Relaxed surfaces of CaMn2P2 (I4/mmm)

Miller indices refer to the conventional cell with roughly a = 3.9 Å, c = 12.1 Å. A slab's termination, or an adsorbate's site, needn't be the most stable one. Unless it was free, the lattice is the bulk crystal's, which may come from another functional.

A (001) slab (6 Ca, 12 Mn and 12 P atoms), relaxed in r2SCAN:
30
Lattice="5.5132 0 0 0 5.5132 0 0 0 33.0704" pbc="T T F"
Ca 0 0 8.096
P 2.757 0 9.072
P 0 2.757 9.072
Mn 1.395 1.395 10.514
Mn 4.118 1.395 10.513
Mn 1.395 4.118 10.513
Mn 4.118 4.118 10.514
P 0 0 11.894
P 2.757 2.757 11.94
Ca 2.757 0 13.528
Ca 0 2.757 13.526
P 0 0 15.125
P 2.757 2.757 15.142
Mn 1.376 1.378 16.535
Mn 4.138 1.378 16.535
Mn 1.376 4.135 16.535
Mn 4.138 4.135 16.535
P 2.757 0 17.928
P 0 2.757 17.945
Ca 0 0 19.544
Ca 2.757 2.757 19.542
P 2.757 0 21.131
P 0 2.757 21.176
Mn 1.395 1.361 22.557
Mn 4.118 1.362 22.557
Mn 1.395 4.152 22.557
Mn 4.118 4.152 22.557
P 0 0 23.998
P 2.757 2.757 23.999
Ca 0 2.757 24.974

A (001) slab (3 Ca, 6 Mn and 6 P atoms), relaxed in r2SCAN with the first 7 atoms held:
15
Lattice="3.8984 0 0 0 3.8984 0 0 0 31.4628" pbc="T T F"
P 0 0 11.919
Ca 1.949 1.949 13.527
P 0 0 15.134
Mn 1.949 0 16.535
Mn 0 1.949 16.535
P 1.949 1.949 17.936
Ca 0 0 19.544
Ca 0 0 7.979
P 1.949 1.949 9.038
Mn 1.949 0 10.534
Mn 0 1.949 10.536
P 1.949 1.949 21.074
Mn 1.949 0 22.437
Mn 0 1.949 22.443
P 0 0 23.681
